Relaxed structures from a DFT study of these cases:
- a 2-atom Mo cluster on TiN(111), with a full layer of F in the places of the next N
- a single Mo adatom on TiN(111), with a full layer of F in the places of the next N
- a 3-atom Mo cluster on TiN(111), with a full layer of F in the places of the next N
- a 4-atom Mo cluster on TiN(111), with a full layer of F in the places of the next N
- a 5-atom Mo cluster on TiN(111), with a full layer of F in the places of the next N
- a 6-atom Mo cluster on TiN(111), with a full layer of F in the places of the next N

They can include metastable forms and reference structures, such as a clean host or a free molecule. Learned potentials proposed many of the starting structures, and made any amorphous part.

A slab (F12Mo2N36O12Ti48, net moment 0.2 μB), relaxed in PBEsol with the first 48 atoms held:
110
Lattice="10.3475 0 0 -5.1737 8.9612 0 0 0 27.9" pbc="T T F"
O 1.725 0 2
O 6.898 0 2
O -0.862 1.494 2
O 4.311 1.494 2
O 1.725 2.987 2
O 6.898 2.987 2
O -0.862 4.481 2
O 4.311 4.481 2
O -3.449 5.974 2
O 1.725 5.974 2
O -0.862 7.468 2
O 4.311 7.468 2
Ti 3.449 0 2.95
Ti 8.623 0 2.95
Ti 0.862 1.494 2.95
Ti 6.036 1.494 2.95
Ti -1.725 2.987 2.95
Ti 3.449 2.987 2.95
Ti 0.862 4.481 2.95
Ti 6.036 4.481 2.95
Ti -1.725 5.974 2.95
Ti 3.449 5.974 2.95
Ti -4.312 7.468 2.95
Ti 0.862 7.468 2.95
N 0 0 4.17
N 5.174 0 4.17
N 2.587 1.494 4.17
N 7.761 1.494 4.17
N 0 2.987 4.17
N 5.174 2.987 4.17
N -2.587 4.481 4.17
N 2.587 4.481 4.17
N 0 5.974 4.17
N 5.174 5.974 4.17
N -2.587 7.468 4.17
N 2.587 7.468 4.17
Ti 1.725 0 5.389
Ti 6.898 0 5.389
Ti -0.862 1.494 5.389
Ti 4.311 1.494 5.389
Ti 1.725 2.987 5.389
Ti 6.898 2.987 5.389
Ti -0.862 4.481 5.389
Ti 4.311 4.481 5.389
Ti -3.449 5.974 5.389
Ti 1.725 5.974 5.389
Ti -0.862 7.468 5.389
Ti 4.311 7.468 5.389
N 3.45 0 6.614
N 8.623 0 6.613
N 0.862 1.494 6.613
N 6.036 1.494 6.612
N -1.725 2.988 6.614
N 3.45 2.988 6.613
N 0.862 4.481 6.612
N 6.036 4.481 6.614
N -1.725 5.975 6.613
N 3.449 5.973 6.614
N -4.311 7.468 6.612
N 0.862 7.467 6.614
Ti 0 -0.001 7.85
Ti 5.177 0.002 7.85
Ti 2.588 1.496 7.85
Ti 7.76 1.494 7.849
Ti 0 2.987 7.849
Ti 5.176 2.986 7.85
Ti 0 5.972 7.85
Ti 5.174 5.978 7.85
Ti -2.586 4.483 7.85
Ti 2.584 4.479 7.851
Ti -2.59 7.469 7.851
Ti 2.586 7.466 7.852
N 6.896 2.986 9.049
N 6.897 0.001 9.05
N -0.861 1.494 9.058
N 4.314 1.494 9.051
N 1.723 2.99 9.052
N -0.859 4.48 9.054
N 4.312 4.481 9.054
N -3.451 5.977 9.052
N 1.723 5.972 9.051
N -0.863 7.468 9.054
N 4.314 7.468 9.053
N -3.449 8.958 9.051
Ti 3.449 0.004 10.126
Ti 0.88 1.492 10.111
Ti 6.03 1.493 10.126
Ti 3.448 2.984 10.127
Ti 8.611 2.994 10.113
Ti 0.869 4.491 10.127
Ti 6.038 4.482 10.125
Ti -1.726 5.972 10.126
Ti 3.449 5.976 10.126
Ti 0.864 7.467 10.125
Ti 6.039 7.459 10.128
Ti 3.44 8.954 10.115
F 2.579 1.494 11.39
F 7.784 1.494 11.427
F -0.018 2.955 11.449
F 5.174 2.988 11.381
F -2.582 4.473 11.389
F 2.589 4.482 11.383
F 0 5.975 11.384
F 5.173 5.972 11.384
F -2.587 7.468 11.382
F 2.591 7.476 11.389
F 0 8.96 11.382
F -0.018 0.032 11.452
Mo -0.569 1.503 13.502
Mo 0.009 1.516 15.315

A slab (F12Mo3N36O12Ti48, net moment 1 μB), relaxed in r2SCAN+rVV10 with the first 48 atoms held:
111
Lattice="10.3475 0 0 -5.1737 8.9612 0 0 0 27.9" pbc="T T F"
O 1.725 0 2
O 6.898 0 2
O -0.862 1.494 2
O 4.311 1.494 2
O 1.725 2.987 2
O 6.898 2.987 2
O -0.862 4.481 2
O 4.311 4.481 2
O -3.449 5.974 2
O 1.725 5.974 2
O -0.862 7.468 2
O 4.311 7.468 2
Ti 3.449 0 2.95
Ti 8.623 0 2.95
Ti 0.862 1.494 2.95
Ti 6.036 1.494 2.95
Ti -1.725 2.987 2.95
Ti 3.449 2.987 2.95
Ti 0.862 4.481 2.95
Ti 6.036 4.481 2.95
Ti -1.725 5.974 2.95
Ti 3.449 5.974 2.95
Ti -4.312 7.468 2.95
Ti 0.862 7.468 2.95
N 0 0 4.17
N 5.174 0 4.17
N 2.587 1.494 4.17
N 7.761 1.494 4.17
N 0 2.987 4.17
N 5.174 2.987 4.17
N -2.587 4.481 4.17
N 2.587 4.481 4.17
N 0 5.974 4.17
N 5.174 5.974 4.17
N -2.587 7.468 4.17
N 2.587 7.468 4.17
Ti 1.725 0 5.389
Ti 6.898 0 5.389
Ti -0.862 1.494 5.389
Ti 4.311 1.494 5.389
Ti 1.725 2.987 5.389
Ti 6.898 2.987 5.389
Ti -0.862 4.481 5.389
Ti 4.311 4.481 5.389
Ti -3.449 5.974 5.389
Ti 1.725 5.974 5.389
Ti -0.862 7.468 5.389
Ti 4.311 7.468 5.389
N 8.62 0.004 6.624
N 0.863 1.494 6.637
N 6.039 1.494 6.625
N 3.448 2.99 6.624
N 8.618 2.984 6.624
N 0.867 4.479 6.623
N 6.036 4.48 6.636
N -1.726 5.979 6.624
N 3.449 5.969 6.624
N -4.307 7.47 6.624
N 0.862 7.468 6.636
N -1.726 8.959 6.625
Ti 5.169 0.009 7.873
Ti 2.597 1.494 7.871
Ti 7.757 1.494 7.868
Ti -0.009 2.999 7.868
Ti 5.168 2.978 7.87
Ti -2.573 4.482 7.87
Ti 2.588 4.478 7.869
Ti -0.006 5.961 7.866
Ti 5.168 5.988 7.868
Ti -2.585 7.471 7.868
Ti 2.602 7.467 7.867
Ti 5.167 8.95 7.87
N 4.311 1.494 8.993
N -0.863 4.481 9.012
N 4.312 7.468 9.012
N 6.895 0.019 9.12
N 9.457 1.494 9.1
N 1.742 2.995 9.118
N 6.895 2.968 9.12
N 4.296 4.47 9.119
N 1.74 5.947 9.094
N -3.434 6 9.099
N -0.877 7.48 9.12
N -3.431 8.955 9.12
Ti 0.883 7.433 10.148
Ti 3.49 0.078 10.199
Ti 0.832 1.496 10.156
Ti 5.949 1.497 10.198
Ti 3.492 2.911 10.2
Ti -1.693 3.054 10.179
Ti 0.788 4.474 10.179
Ti 6.051 4.51 10.155
Ti -1.681 5.915 10.179
Ti 3.492 6.036 10.179
Ti 5.963 7.474 10.179
Ti 3.479 8.893 10.179
F 7.746 1.493 11.374
F 2.589 4.477 11.361
F -2.58 7.479 11.371
F 0.002 0.025 11.475
F 0.002 2.963 11.475
F 7.737 4.491 11.475
F 0.021 5.992 11.477
F 5.194 5.96 11.475
F 2.562 7.459 11.477
F 2.41 1.502 11.588
F 5.257 3.148 11.586
F 0.103 8.785 11.588
Mo 5.003 0.306 13.738
Mo 3.108 1.532 13.784
Mo 4.907 2.593 13.775

A slab (F12Mo3N36O12Ti48, net moment 1 μB), relaxed in r2SCAN+rVV10 with the first 48 atoms held:
111
Lattice="10.3475 0 0 -5.1737 8.9612 0 0 0 27.9" pbc="T T F"
O 1.725 0 2
O 6.898 0 2
O -0.862 1.494 2
O 4.311 1.494 2
O 1.725 2.987 2
O 6.898 2.987 2
O -0.862 4.481 2
O 4.311 4.481 2
O -3.449 5.974 2
O 1.725 5.974 2
O -0.862 7.468 2
O 4.311 7.468 2
Ti 3.449 0 2.95
Ti 8.623 0 2.95
Ti 0.862 1.494 2.95
Ti 6.036 1.494 2.95
Ti -1.725 2.987 2.95
Ti 3.449 2.987 2.95
Ti 0.862 4.481 2.95
Ti 6.036 4.481 2.95
Ti -1.725 5.974 2.95
Ti 3.449 5.974 2.95
Ti -4.312 7.468 2.95
Ti 0.862 7.468 2.95
N 0 0 4.17
N 5.174 0 4.17
N 2.587 1.494 4.17
N 7.761 1.494 4.17
N 0 2.987 4.17
N 5.174 2.987 4.17
N -2.587 4.481 4.17
N 2.587 4.481 4.17
N 0 5.974 4.17
N 5.174 5.974 4.17
N -2.587 7.468 4.17
N 2.587 7.468 4.17
Ti 1.725 0 5.389
Ti 6.898 0 5.389
Ti -0.862 1.494 5.389
Ti 4.311 1.494 5.389
Ti 1.725 2.987 5.389
Ti 6.898 2.987 5.389
Ti -0.862 4.481 5.389
Ti 4.311 4.481 5.389
Ti -3.449 5.974 5.389
Ti 1.725 5.974 5.389
Ti -0.862 7.468 5.389
Ti 4.311 7.468 5.389
N 3.449 0.001 6.635
N 0.86 1.492 6.625
N 6.035 1.498 6.621
N -1.722 2.988 6.636
N 3.452 2.989 6.625
N 0.86 4.485 6.628
N 6.036 4.478 6.623
N -1.717 5.975 6.625
N 3.448 5.973 6.636
N -4.314 7.471 6.621
N 0.859 7.461 6.625
N 3.452 8.96 6.623
Ti 5.186 0.001 7.865
Ti 10.345 0 7.864
Ti 2.582 1.504 7.87
Ti 7.757 1.485 7.867
Ti 0.012 2.989 7.876
Ti 5.175 2.989 7.866
Ti -2.585 4.491 7.871
Ti 2.579 4.471 7.873
Ti 0.002 5.97 7.878
Ti 5.184 5.974 7.867
Ti -2.593 7.459 7.867
Ti 2.578 7.471 7.874
N 6.906 0.012 8.995
N 1.727 2.983 9.012
N 6.884 5.973 8.995
N 1.708 0.001 9.104
N -0.854 1.478 9.111
N 4.318 1.509 9.104
N 6.878 2.984 9.103
N -0.844 4.496 9.141
N 4.322 4.466 9.111
N 1.703 5.967 9.14
N -0.853 7.452 9.112
N 4.324 7.484 9.103
Ti 3.45 0.002 10.167
Ti 6.068 1.422 10.181
Ti 0.908 1.541 10.177
Ti 3.384 2.975 10.179
Ti 8.601 2.978 10.16
Ti 0.913 4.402 10.189
Ti 6.079 4.544 10.181
Ti -1.837 5.981 10.168
Ti 3.468 5.987 10.162
Ti -4.269 7.403 10.181
Ti 0.91 7.571 10.169
Ti 3.375 8.958 10.179
F 5.177 2.984 11.364
F -5.172 8.956 11.365
F 2.609 1.457 11.476
F 7.768 1.515 11.476
F -2.563 4.457 11.488
F 5.152 5.978 11.476
F -0.076 6.108 11.455
F 2.597 7.44 11.482
F -2.567 7.484 11.484
F -0.025 8.953 11.486
F -0.104 2.85 11.581
F 2.745 4.504 11.581
Mo 0.113 5.763 13.645
Mo 0.199 3.481 13.765
Mo 1.997 4.545 13.781

A slab (F12Mo3N36O12Ti48, net moment 1 μB), relaxed in r2SCAN+rVV10 with the first 48 atoms held:
111
Lattice="10.3475 0 0 -5.1737 8.9612 0 0 0 27.9" pbc="T T F"
O 1.725 0 2
O 6.898 0 2
O -0.862 1.494 2
O 4.311 1.494 2
O 1.725 2.987 2
O 6.898 2.987 2
O -0.862 4.481 2
O 4.311 4.481 2
O -3.449 5.974 2
O 1.725 5.974 2
O -0.862 7.468 2
O 4.311 7.468 2
Ti 3.449 0 2.95
Ti 8.623 0 2.95
Ti 0.862 1.494 2.95
Ti 6.036 1.494 2.95
Ti -1.725 2.987 2.95
Ti 3.449 2.987 2.95
Ti 0.862 4.481 2.95
Ti 6.036 4.481 2.95
Ti -1.725 5.974 2.95
Ti 3.449 5.974 2.95
Ti -4.312 7.468 2.95
Ti 0.862 7.468 2.95
N 0 0 4.17
N 5.174 0 4.17
N 2.587 1.494 4.17
N 7.761 1.494 4.17
N 0 2.987 4.17
N 5.174 2.987 4.17
N -2.587 4.481 4.17
N 2.587 4.481 4.17
N 0 5.974 4.17
N 5.174 5.974 4.17
N -2.587 7.468 4.17
N 2.587 7.468 4.17
Ti 1.725 0 5.389
Ti 6.898 0 5.389
Ti -0.862 1.494 5.389
Ti 4.311 1.494 5.389
Ti 1.725 2.987 5.389
Ti 6.898 2.987 5.389
Ti -0.862 4.481 5.389
Ti 4.311 4.481 5.389
Ti -3.449 5.974 5.389
Ti 1.725 5.974 5.389
Ti -0.862 7.468 5.389
Ti 4.311 7.468 5.389
N 8.62 0.004 6.623
N 0.863 1.493 6.636
N 6.04 1.493 6.624
N 3.448 2.99 6.625
N 8.621 2.985 6.624
N 0.868 4.482 6.624
N 6.036 4.48 6.636
N -1.726 5.978 6.623
N 3.446 5.97 6.625
N -4.309 7.468 6.624
N 0.862 7.469 6.636
N -1.726 8.958 6.625
Ti 5.17 0.009 7.874
Ti 2.6 1.494 7.869
Ti 7.761 1.495 7.869
Ti -0.003 3.001 7.866
Ti 5.167 2.975 7.867
Ti -2.574 4.482 7.873
Ti 2.588 4.476 7.873
Ti -0.006 5.965 7.869
Ti 5.166 5.984 7.868
Ti -2.59 7.467 7.868
Ti 2.599 7.469 7.867
Ti 5.167 8.951 7.873
N 4.317 1.485 9.005
N -0.869 4.482 9.005
N 4.314 7.474 9.006
N 6.899 0.02 9.111
N 9.461 1.491 9.101
N 1.74 2.998 9.12
N 6.914 2.976 9.115
N 4.294 4.473 9.12
N -3.434 5.994 9.101
N 1.735 5.956 9.112
N -0.88 7.478 9.111
N -3.447 8.943 9.115
Ti 0.837 1.49 10.149
Ti 6.053 4.5 10.149
Ti 3.487 0.061 10.187
Ti 5.965 1.492 10.188
Ti 3.493 2.913 10.171
Ti -1.673 3.05 10.188
Ti 0.77 4.48 10.174
Ti -1.678 5.916 10.182
Ti 3.493 6.056 10.174
Ti 0.865 7.465 10.173
Ti 5.959 7.456 10.188
Ti 3.475 8.89 10.182
F 7.763 1.497 11.363
F 2.579 4.49 11.397
F -2.59 7.469 11.364
F 0.009 0.029 11.468
F 0.067 2.957 11.534
F 7.731 4.487 11.47
F 5.167 5.902 11.53
F 0.02 5.987 11.474
F 2.565 7.458 11.476
F 0.017 8.932 11.477
F 2.454 1.47 11.584
F 5.266 3.087 11.584
Mo 2.33 2.627 13.504
Mo 4.337 3.767 13.513
Mo 3.917 2.164 14.882

A slab (F12Mo3N36O12Ti48), relaxed in r2SCAN+rVV10 with the first 48 atoms held:
111
Lattice="10.3475 0 0 -5.1737 8.9612 0 0 0 27.9" pbc="T T F"
O 1.725 0 2
O 6.898 0 2
O -0.862 1.494 2
O 4.311 1.494 2
O 1.725 2.987 2
O 6.898 2.987 2
O -0.862 4.481 2
O 4.311 4.481 2
O -3.449 5.974 2
O 1.725 5.974 2
O -0.862 7.468 2
O 4.311 7.468 2
Ti 3.449 0 2.95
Ti 8.623 0 2.95
Ti 0.862 1.494 2.95
Ti 6.036 1.494 2.95
Ti -1.725 2.987 2.95
Ti 3.449 2.987 2.95
Ti 0.862 4.481 2.95
Ti 6.036 4.481 2.95
Ti -1.725 5.974 2.95
Ti 3.449 5.974 2.95
Ti -4.312 7.468 2.95
Ti 0.862 7.468 2.95
N 0 0 4.17
N 5.174 0 4.17
N 2.587 1.494 4.17
N 7.761 1.494 4.17
N 0 2.987 4.17
N 5.174 2.987 4.17
N -2.587 4.481 4.17
N 2.587 4.481 4.17
N 0 5.974 4.17
N 5.174 5.974 4.17
N -2.587 7.468 4.17
N 2.587 7.468 4.17
Ti 1.725 0 5.389
Ti 6.898 0 5.389
Ti -0.862 1.494 5.389
Ti 4.311 1.494 5.389
Ti 1.725 2.987 5.389
Ti 6.898 2.987 5.389
Ti -0.862 4.481 5.389
Ti 4.311 4.481 5.389
Ti -3.449 5.974 5.389
Ti 1.725 5.974 5.389
Ti -0.862 7.468 5.389
Ti 4.311 7.468 5.389
N 3.46 0.016 6.616
N 0.863 1.493 6.624
N 6.054 1.501 6.622
N 3.453 2.999 6.621
N 8.615 2.974 6.62
N 0.85 4.47 6.621
N 6.034 4.476 6.621
N -1.734 5.974 6.615
N 3.446 5.964 6.616
N -4.307 7.463 6.612
N 0.863 7.476 6.617
N 3.452 8.953 6.629
Ti 0.003 5.984 7.824
Ti 5.162 5.993 7.846
Ti -2.576 7.515 7.832
Ti 5.193 0.029 7.86
Ti 2.599 1.514 7.857
Ti 7.796 1.47 7.884
Ti -0.03 2.965 7.867
Ti 5.165 2.967 7.866
Ti -2.573 4.459 7.857
Ti 2.552 4.484 7.864
Ti 2.579 7.441 7.851
Ti -5.158 8.949 7.858
N -3.44 6.006 8.989
N 6.881 0.039 9.117
N 4.319 1.502 9.062
N 9.443 1.539 9.134
N 1.764 2.981 9.108
N 6.923 2.974 9.094
N -0.888 4.443 9.077
N 4.287 4.473 9.055
N 1.755 5.956 9.074
N 4.331 7.439 9.098
N -0.858 7.476 9.061
N -3.455 8.929 9.092
Ti 3.465 0.032 10.137
Ti 0.843 1.463 10.113
Ti 0.835 4.488 10.131
Ti 6.034 4.52 10.146
Ti -1.778 5.921 10.137
Ti 0.873 7.431 10.109
Ti 3.47 8.93 10.153
Ti 5.956 1.618 10.297
Ti 3.58 2.966 10.292
Ti 3.551 5.932 10.278
Ti 6.029 7.328 10.31
Ti 8.503 3.139 10.469
F 0.034 8.832 11.343
F 0.018 0.043 11.405
F 7.732 1.348 11.401
F 2.464 1.452 11.366
F 0.104 2.954 11.351
F 2.462 4.431 11.385
F 0.037 6.009 11.393
F 2.521 7.467 11.385
F -2.441 7.574 11.464
F 4.684 2.128 11.959
Mo -2.785 5.288 12.318
Mo 5.117 6.102 12.501
F -1.954 3.456 12.597
Mo 5.689 3.896 12.557
F 4.385 7.09 13.941

A slab (F12Mo3N36O12Ti48, net moment 1 μB), relaxed in RPBE with the first 48 atoms held:
111
Lattice="10.3475 0 0 -5.1737 8.9612 0 0 0 27.9" pbc="T T F"
O 1.725 0 2
O 6.898 0 2
O -0.862 1.494 2
O 4.311 1.494 2
O 1.725 2.987 2
O 6.898 2.987 2
O -0.862 4.481 2
O 4.311 4.481 2
O -3.449 5.974 2
O 1.725 5.974 2
O -0.862 7.468 2
O 4.311 7.468 2
Ti 3.449 0 2.95
Ti 8.623 0 2.95
Ti 0.862 1.494 2.95
Ti 6.036 1.494 2.95
Ti -1.725 2.987 2.95
Ti 3.449 2.987 2.95
Ti 0.862 4.481 2.95
Ti 6.036 4.481 2.95
Ti -1.725 5.974 2.95
Ti 3.449 5.974 2.95
Ti -4.312 7.468 2.95
Ti 0.862 7.468 2.95
N 0 0 4.17
N 5.174 0 4.17
N 2.587 1.494 4.17
N 7.761 1.494 4.17
N 0 2.987 4.17
N 5.174 2.987 4.17
N -2.587 4.481 4.17
N 2.587 4.481 4.17
N 0 5.974 4.17
N 5.174 5.974 4.17
N -2.587 7.468 4.17
N 2.587 7.468 4.17
Ti 1.725 0 5.389
Ti 6.898 0 5.389
Ti -0.862 1.494 5.389
Ti 4.311 1.494 5.389
Ti 1.725 2.987 5.389
Ti 6.898 2.987 5.389
Ti -0.862 4.481 5.389
Ti 4.311 4.481 5.389
Ti -3.449 5.974 5.389
Ti 1.725 5.974 5.389
Ti -0.862 7.468 5.389
Ti 4.311 7.468 5.389
N 8.621 0.004 6.658
N 0.863 1.494 6.669
N 6.039 1.494 6.659
N 3.447 2.99 6.658
N 8.621 2.983 6.658
N 0.866 4.481 6.659
N 6.035 4.481 6.669
N -1.727 5.976 6.659
N 3.447 5.973 6.659
N -4.307 7.468 6.659
N 0.862 7.468 6.669
N -1.727 8.958 6.659
Ti 5.164 0.01 7.916
Ti 2.598 1.494 7.924
Ti 7.76 1.494 7.928
Ti -0.006 2.997 7.917
Ti 5.164 2.978 7.917
Ti -2.576 4.476 7.92
Ti 2.59 4.482 7.925
Ti -0.009 5.965 7.921
Ti 5.165 5.984 7.922
Ti -2.583 7.466 7.925
Ti 2.597 7.473 7.92
Ti 5.168 8.951 7.917
N 4.308 1.494 9.092
N -0.862 4.482 9.088
N 4.312 7.467 9.088
N 6.899 0.016 9.194
N 9.468 1.494 9.185
N 1.742 2.997 9.191
N 6.899 2.971 9.194
N 4.297 4.484 9.187
N -3.444 5.985 9.185
N 1.73 5.964 9.186
N -0.877 7.464 9.187
N -3.432 8.952 9.191
Ti 3.485 0.055 10.284
Ti 0.853 1.494 10.271
Ti 5.971 1.493 10.269
Ti 3.483 2.933 10.284
Ti -1.682 3.053 10.276
Ti 0.789 4.474 10.279
Ti 6.035 4.494 10.265
Ti -1.688 5.912 10.28
Ti 3.487 6.036 10.28
Ti 0.861 7.456 10.264
Ti 5.963 7.475 10.28
Ti 3.492 8.896 10.276
F 7.744 1.494 11.549
F 2.591 4.482 11.522
F -2.583 7.467 11.522
F 0.004 0.017 11.629
F 2.564 1.493 11.622
F 0.004 2.971 11.629
F 7.727 4.466 11.649
F 0.016 5.993 11.633
F 5.189 5.956 11.634
F 2.554 7.482 11.648
F 5.214 3.066 11.804
F 0.048 8.885 11.8
Mo 5.848 0.33 14.013
Mo 5.832 2.666 14.009
Mo 4.459 1.483 15.209

A slab (F12Mo3N36O12Ti48, net moment 1 μB), relaxed in PBEsol with the first 48 atoms held:
111
Lattice="10.3475 0 0 -5.1737 8.9612 0 0 0 27.9" pbc="T T F"
O 1.725 0 2
O 6.898 0 2
O -0.862 1.494 2
O 4.311 1.494 2
O 1.725 2.987 2
O 6.898 2.987 2
O -0.862 4.481 2
O 4.311 4.481 2
O -3.449 5.974 2
O 1.725 5.974 2
O -0.862 7.468 2
O 4.311 7.468 2
Ti 3.449 0 2.95
Ti 8.623 0 2.95
Ti 0.862 1.494 2.95
Ti 6.036 1.494 2.95
Ti -1.725 2.987 2.95
Ti 3.449 2.987 2.95
Ti 0.862 4.481 2.95
Ti 6.036 4.481 2.95
Ti -1.725 5.974 2.95
Ti 3.449 5.974 2.95
Ti -4.312 7.468 2.95
Ti 0.862 7.468 2.95
N 0 0 4.17
N 5.174 0 4.17
N 2.587 1.494 4.17
N 7.761 1.494 4.17
N 0 2.987 4.17
N 5.174 2.987 4.17
N -2.587 4.481 4.17
N 2.587 4.481 4.17
N 0 5.974 4.17
N 5.174 5.974 4.17
N -2.587 7.468 4.17
N 2.587 7.468 4.17
Ti 1.725 0 5.389
Ti 6.898 0 5.389
Ti -0.862 1.494 5.389
Ti 4.311 1.494 5.389
Ti 1.725 2.987 5.389
Ti 6.898 2.987 5.389
Ti -0.862 4.481 5.389
Ti 4.311 4.481 5.389
Ti -3.449 5.974 5.389
Ti 1.725 5.974 5.389
Ti -0.862 7.468 5.389
Ti 4.311 7.468 5.389
N 3.45 0.001 6.615
N 8.623 0.001 6.613
N 0.866 1.494 6.617
N 6.035 1.493 6.615
N 3.45 2.987 6.615
N 8.622 2.986 6.612
N 0.864 4.48 6.612
N 6.034 4.478 6.617
N -1.726 5.975 6.613
N 3.449 5.973 6.612
N -4.31 7.468 6.612
N 0.861 7.471 6.617
Ti 7.761 1.494 7.844
Ti 0 2.991 7.848
Ti -2.584 4.477 7.848
Ti 2.587 4.481 7.846
Ti -0.004 5.973 7.846
Ti 5.171 5.976 7.847
Ti -2.587 7.468 7.844
Ti 2.59 7.47 7.847
Ti -5.172 8.958 7.848
Ti 5.169 0.009 7.859
Ti 2.598 1.494 7.858
Ti 5.169 2.978 7.858
N 9.471 1.494 9.045
N -0.863 4.481 9.044
N -3.442 5.987 9.044
N 1.733 5.96 9.042
N 4.311 7.468 9.044
N 1.729 0.003 9.061
N 6.894 0.004 9.062
N 4.312 1.493 9.083
N 1.729 2.985 9.061
N 6.894 2.984 9.061
N 4.312 4.476 9.06
N -0.863 7.473 9.062
Ti 0.827 1.494 10.115
Ti 6.056 1.497 10.121
Ti -1.72 3.001 10.124
Ti 3.439 3.004 10.124
Ti 0.85 4.478 10.123
Ti 6.054 4.514 10.114
Ti -1.717 5.965 10.123
Ti 3.458 5.983 10.123
Ti 0.884 7.431 10.108
Ti 6.022 7.471 10.123
Ti -1.738 8.945 10.122
Ti 3.454 8.95 10.123
F 10.342 0.003 11.405
F 7.759 1.495 11.404
F -0.006 2.984 11.404
F -2.587 4.487 11.405
F 2.583 4.487 11.393
F 0.005 5.973 11.404
F 5.179 5.978 11.404
F -2.589 7.467 11.401
F 2.585 7.463 11.405
F 2.462 1.497 11.517
F 5.235 3.106 11.521
F 0.076 8.824 11.533
Mo 4.995 0.311 13.677
Mo 3.112 1.506 13.731
Mo 4.919 2.575 13.717

A slab (F12Mo3N36O12Ti48, net moment 1 μB), relaxed in RPBE with the first 48 atoms held:
111
Lattice="10.3475 0 0 -5.1737 8.9612 0 0 0 27.9" pbc="T T F"
O 1.725 0 2
O 6.898 0 2
O -0.862 1.494 2
O 4.311 1.494 2
O 1.725 2.987 2
O 6.898 2.987 2
O -0.862 4.481 2
O 4.311 4.481 2
O -3.449 5.974 2
O 1.725 5.974 2
O -0.862 7.468 2
O 4.311 7.468 2
Ti 3.449 0 2.95
Ti 8.623 0 2.95
Ti 0.862 1.494 2.95
Ti 6.036 1.494 2.95
Ti -1.725 2.987 2.95
Ti 3.449 2.987 2.95
Ti 0.862 4.481 2.95
Ti 6.036 4.481 2.95
Ti -1.725 5.974 2.95
Ti 3.449 5.974 2.95
Ti -4.312 7.468 2.95
Ti 0.862 7.468 2.95
N 0 0 4.17
N 5.174 0 4.17
N 2.587 1.494 4.17
N 7.761 1.494 4.17
N 0 2.987 4.17
N 5.174 2.987 4.17
N -2.587 4.481 4.17
N 2.587 4.481 4.17
N 0 5.974 4.17
N 5.174 5.974 4.17
N -2.587 7.468 4.17
N 2.587 7.468 4.17
Ti 1.725 0 5.389
Ti 6.898 0 5.389
Ti -0.862 1.494 5.389
Ti 4.311 1.494 5.389
Ti 1.725 2.987 5.389
Ti 6.898 2.987 5.389
Ti -0.862 4.481 5.389
Ti 4.311 4.481 5.389
Ti -3.449 5.974 5.389
Ti 1.725 5.974 5.389
Ti -0.862 7.468 5.389
Ti 4.311 7.468 5.389
N 8.621 0.004 6.659
N 0.862 1.493 6.669
N 6.04 1.493 6.658
N 3.447 2.99 6.659
N 8.623 2.985 6.659
N 0.867 4.481 6.658
N 6.037 4.481 6.669
N -1.726 5.978 6.659
N 3.446 5.971 6.658
N -4.309 7.466 6.659
N 0.862 7.468 6.669
N -1.726 8.958 6.658
Ti 5.168 0.009 7.922
Ti 2.599 1.491 7.917
Ti 7.76 1.498 7.924
Ti -0.001 2.999 7.918
Ti 5.17 2.975 7.916
Ti -2.574 4.479 7.921
Ti 2.587 4.48 7.93
Ti -0.006 5.964 7.917
Ti 5.164 5.981 7.919
Ti -2.59 7.47 7.924
Ti 2.599 7.467 7.917
Ti 5.17 8.949 7.921
N 4.313 1.491 9.087
N -0.863 4.481 9.086
N 4.312 7.469 9.086
N 6.899 0.02 9.191
N 9.474 1.494 9.186
N 1.739 2.996 9.196
N 6.909 2.976 9.187
N 4.297 4.473 9.195
N -3.443 5.984 9.186
N 1.733 5.96 9.186
N -0.88 7.478 9.19
N -3.444 8.947 9.187
Ti 3.48 0.06 10.283
Ti 0.853 1.485 10.264
Ti 5.968 1.498 10.283
Ti 3.485 2.928 10.271
Ti -1.688 3.052 10.279
Ti 0.783 4.487 10.276
Ti 6.047 4.484 10.264
Ti -1.682 5.913 10.279
Ti 3.484 6.046 10.276
Ti 0.865 7.462 10.271
Ti 5.962 7.469 10.28
Ti 3.481 8.894 10.279
F 7.76 1.499 11.518
F 2.596 4.465 11.547
F -2.59 7.471 11.519
F 0.009 0.023 11.633
F 0.03 2.964 11.649
F 7.736 4.484 11.633
F 5.179 5.937 11.648
F 0.011 5.99 11.628
F 2.569 7.465 11.629
F 0.011 8.944 11.625
F 2.5 1.491 11.801
F 5.219 3.06 11.802
Mo 2.546 2.211 14.024
Mo 4.572 3.373 14.03
Mo 4.247 1.59 15.222
